Relaxed structures: Mo0.25W0.75Se2 on SnSb2Te4

In the stack, the two sheets are strained by up to about 3% to share a cell.

The stack (Mo4Sb18Se32Sn9Te36W12), relaxed in r2SCAN+rVV10:
111
Lattice="13.0945 0 0 -6.5473 11.3402 0 0 0 32.004" pbc="T T F"
Te 0 0 7.018
Te 4.365 0 7.017
Te 8.73 0 7.017
Te -2.182 3.78 7.018
Te 2.182 3.78 7.017
Te 6.547 3.78 7.017
Te -4.365 7.56 7.018
Te 0 7.56 7.017
Te 4.365 7.56 7.017
Sb 2.182 1.26 8.655
Sb 6.547 1.26 8.655
Sb 10.912 1.26 8.655
Sb 0 5.04 8.655
Sb 4.365 5.04 8.655
Sb 8.73 5.04 8.655
Sb -2.182 8.82 8.655
Sb 2.182 8.82 8.655
Sb 6.547 8.82 8.655
Te 0 2.521 10.642
Te 4.365 2.52 10.642
Te 8.73 2.52 10.642
Te -2.182 6.3 10.642
Te 2.182 6.301 10.642
Te 6.547 6.3 10.642
Te -4.364 10.08 10.642
Te 0 10.08 10.642
Te 4.364 10.08 10.642
Sn 0 0 12.531
Sn 4.365 0 12.529
Sn 8.73 0.001 12.529
Sn -2.184 3.78 12.53
Sn 2.183 3.78 12.529
Sn 6.548 3.78 12.531
Sn -4.365 7.559 12.53
Sn 0 7.56 12.529
Sn 4.366 7.56 12.529
Te 2.182 1.26 14.421
Te 6.547 1.259 14.419
Te 10.912 1.259 14.42
Te 0.001 5.04 14.422
Te 4.364 5.04 14.419
Te 8.73 5.04 14.417
Te -2.182 8.821 14.422
Te 2.182 8.82 14.423
Te 6.547 8.821 14.42
Sb 0.001 2.518 16.404
Sb 4.362 2.519 16.404
Sb 8.731 2.52 16.405
Sb -2.183 6.3 16.402
Sb 2.183 6.298 16.399
Sb 6.548 6.301 16.405
Sb -4.366 10.082 16.404
Sb -0.002 10.081 16.399
Sb 4.368 10.082 16.402
Te 4.358 0.005 18.047
Te 8.733 0.009 18.042
Te 2.183 3.772 18.047
Te 10.91 3.777 18.049
Te -0.005 7.557 18.035
Te 4.374 7.559 18.042
Te 8.726 7.56 18.049
Te 0.003 0.002 18.051
Te 6.549 3.781 18.051
Se 0.309 2.063 21.651
Se 3.584 2.061 21.657
Se 6.858 2.056 21.657
Se 10.129 2.057 21.66
Se -1.323 4.9 21.661
Se 1.947 4.903 21.665
Se 5.217 4.897 21.657
Se 8.496 4.896 21.654
Se -2.957 7.73 21.661
Se 0.313 7.732 21.683
Se 3.576 7.731 21.673
Se 6.854 7.73 21.66
Se -4.598 10.563 21.651
Se -1.32 10.561 21.665
Se 1.944 10.558 21.672
Se 5.216 10.563 21.657
Mo 0.311 0.17 23.331
W 3.585 0.163 23.334
Mo 6.858 0.17 23.344
W 10.131 0.163 23.339
W -1.322 3.008 23.334
W 1.941 3.009 23.334
W 5.226 3.008 23.334
W 8.488 3.009 23.335
Mo -2.963 5.84 23.338
W 0.31 5.833 23.346
Mo 3.584 5.84 23.344
W 6.858 5.833 23.335
W -4.595 8.678 23.334
W -1.333 8.679 23.346
W 5.214 8.679 23.34
W 1.952 8.678 23.354
Se 0.31 2.059 25.011
Se 3.583 2.059 25.008
Se 6.857 2.062 25.015
Se 10.13 2.061 25.01
Se -1.329 4.892 25.017
Se 1.948 4.893 25.018
Se 5.222 4.893 25.015
Se 8.494 4.895 25.013
Se -2.967 7.73 25.017
Se 0.308 7.729 25.021
Se 3.587 7.729 25.022
Se 6.858 7.729 25.01
Se -4.601 10.565 25.011
Se -1.328 10.568 25.018
Se 1.948 10.567 25.023
Se 5.223 10.567 25.014
